Relaxed surfaces of ZnCd3O4 (Cmmm)

Miller indices refer to the conventional cell with roughly a = 9.2 Å, b = 6.5 Å, c = 3.2 Å. A slab's termination, or an adsorbate's site, needn't be the most stable one. Unless it was free, the lattice is the bulk crystal's, which may come from another functional.

A (021) slab (15 Cd, 20 O and 5 Zn atoms), relaxed in r2SCAN with the first 8 atoms held:
40
Lattice="6.5102 0 0 0.0588 6.51 0 0 0 23.6868" pbc="T T F"
O 5.011 1.461 11.843
O 1.595 1.581 11.814
Cd 3.258 3.229 11.843
Cd 6.513 3.229 11.843
O 1.506 4.997 11.843
Cd 3.288 6.484 11.843
Zn 6.543 6.484 11.843
O 4.921 4.877 11.873
O 4.629 1.863 7.17
Cd 6.473 3.261 7.175
O 1.905 4.612 7.17
Cd 3.32 6.443 7.175
Cd 0.055 0.055 7.255
O 5.122 5.076 7.25
O 1.573 1.559 7.353
Zn 3.085 3.058 7.418
O 3.158 0.043 9.504
Cd 4.875 1.591 9.516
O 0.071 3.157 9.504
O 3.179 3.15 9.539
Cd 1.635 4.86 9.516
Cd 4.91 4.866 9.533
Zn 1.58 1.566 9.594
O 0.066 0.065 9.654
O 6.451 6.393 14.033
O 3.338 3.308 14.147
Zn 4.937 4.892 14.093
Cd 1.607 1.592 14.154
Cd 4.881 1.598 14.171
O 6.445 3.301 14.183
Cd 1.642 4.866 14.171
O 3.359 6.415 14.183
Zn 3.431 3.4 16.268
O 4.943 4.899 16.334
O 1.394 1.382 16.436
Cd 6.461 6.403 16.432
Cd 3.197 0.015 16.512
O 4.611 1.846 16.517
Cd 0.044 3.197 16.512
O 1.887 4.595 16.517

A (100) slab (9 Cd, 12 O and 3 Zn atoms), relaxed in r2SCAN with the first 8 atoms held:
24
Lattice="3.2763 0 0 0 6.5265 0 0 0 26.0347" pbc="T T F"
O 0 3.263 11.773
Cd 1.638 1.632 11.971
Cd 1.638 4.895 11.971
O 0 0 12.169
Zn 0 0 14.262
O 1.638 1.59 14.262
Cd 0 3.263 14.262
O 1.638 4.936 14.262
O 0 0 7.322
Cd 1.638 1.639 7.388
Cd 1.638 4.888 7.388
O 0 3.263 7.542
Cd 0 0 9.69
O 1.638 1.701 9.675
Zn 0 3.263 9.679
O 1.638 4.825 9.675
O 0 0 16.387
Cd 1.638 1.616 16.56
Cd 1.638 4.91 16.56
O 0 3.263 16.668
Zn 0 3.263 18.706
Cd 0 0 18.888
O 1.638 1.729 18.872
O 1.638 4.797 18.872
